Relaxed surfaces of KTe3Sc4As2 (P63/mmc)

Miller indices refer to the conventional cell with roughly a = 4.0 Å, c = 36.4 Å. A slab's termination, or an adsorbate's site, needn't be the most stable one. Unless it was free, the lattice is the bulk crystal's, which may come from another functional.

A (0001) slab (8 As, 4 K, 16 Sc and 12 Te atoms), relaxed in r2SCAN:
40
Lattice="4.0549 0 0 0 7.0234 0 0 0 51.7281" pbc="T T F"
K 0 0.015 8.082
Te 2.027 1.222 10.306
Te 0 4.631 10.263
Sc 0 2.359 12.016
Sc 2.027 5.835 11.955
As 2.027 3.516 13.55
As 0 7.019 13.532
Sc 2.027 1.164 14.93
Sc 0 4.689 14.938
Te 0 2.34 16.814
Te 2.027 5.854 16.817
Sc 2.027 1.171 18.695
Sc 0 4.682 18.694
As 0 0 20.092
As 2.027 3.512 20.092
Sc 0 2.341 21.633
Sc 2.027 5.853 21.633
Te 2.027 1.171 23.345
Te 0 4.682 23.345
K 0 0 25.863
K 2.027 3.512 25.865
Te 0 2.341 28.384
Te 2.027 5.853 28.383
Sc 2.027 1.17 30.095
Sc 0 4.682 30.095
As 0 0 31.636
As 2.027 3.512 31.636
Sc 0 2.341 33.033
Sc 2.027 5.853 33.034
Te 2.027 1.172 34.914
Te 0 4.681 34.911
Sc 0 2.347 36.798
Sc 2.027 5.846 36.79
As 2.027 3.516 38.196
As 0 7.019 38.178
Sc 2.027 1.153 39.712
Sc 0 4.7 39.773
Te 0 2.29 41.422
Te 2.027 5.904 41.465
K 2.027 3.497 43.646

A (0001) slab with As2Sc4Te3 beyond the crystal's formula (6 As, 2 K, 12 Sc and 9 Te atoms), relaxed in r2SCAN:
29
Lattice="4.0549 0 0 -2.0275 3.5117 0 0 0 64.7775" pbc="T T F"
Te 2.027 1.171 7.757
Sc 0 2.341 9.338
As 0 0 11.053
Sc 2.027 1.171 12.374
Te 0 2.341 14.3
Sc 2.027 1.171 16.171
As 0 0 17.578
Sc 0 2.341 19.116
Te 2.027 1.171 20.828
K 0 0 23.344
Te 0 2.341 25.863
Sc 2.027 1.171 27.573
As 0 0 29.115
Sc 0 2.341 30.511
Te 2.027 1.171 32.389
Sc 0 2.341 34.267
As 0 0 35.663
Sc 2.027 1.171 37.204
Te 0 2.341 38.915
K 0 0 41.434
Te 2.027 1.171 43.949
Sc 0 2.341 45.661
As 0 0 47.2
Sc 2.027 1.171 48.606
Te 0 2.341 50.477
Sc 2.027 1.171 52.403
As 0 0 53.724
Sc 0 2.341 55.44
Te 2.027 1.171 57.02

A (0001) slab with Te beyond the crystal's formula (4 As, 2 K, 8 Sc and 7 Te atoms), relaxed in r2SCAN:
21
Lattice="4.0549 0 0 -2.0275 3.5117 0 0 0 51.7281" pbc="T T F"
Te 2.027 1.171 7.804
Sc 0 2.341 9.481
As 0 0 11.073
Sc 2.027 1.171 12.561
Te 0 2.341 14.3
K 0 0 16.767
Te 2.027 1.171 19.336
Sc 0 2.341 21.038
As 0 0 22.591
Sc 2.027 1.171 23.986
Te 0 2.341 25.864
Sc 2.027 1.171 27.742
As 0 0 29.137
Sc 0 2.341 30.69
Te 2.027 1.171 32.392
K 0 0 34.961
Te 0 2.341 37.428
Sc 2.027 1.171 39.167
As 0 0 40.655
Sc 0 2.341 42.247
Te 2.027 1.171 43.924

A (0001) slab with K beyond the crystal's formula (4 As, 3 K, 8 Sc and 6 Te atoms), relaxed in r2SCAN:
21
Lattice="4.0549 0 0 -2.0275 3.5117 0 0 0 51.7281" pbc="T T F"
K 0 0 7.899
Te 0 2.341 10.296
Sc 2.027 1.171 12.031
As 0 0 13.543
Sc 0 2.341 14.938
Te 2.027 1.171 16.819
Sc 0 2.341 18.695
As 0 0 20.093
Sc 2.027 1.171 21.634
Te 0 2.341 23.346
K 0 0 25.864
Te 2.027 1.171 28.382
Sc 0 2.341 30.094
As 0 0 31.635
Sc 2.027 1.171 33.033
Te 0 2.341 34.909
Sc 2.027 1.171 36.79
As 0 0 38.185
Sc 0 2.341 39.697
Te 2.027 1.171 41.432
K 0 0 43.829
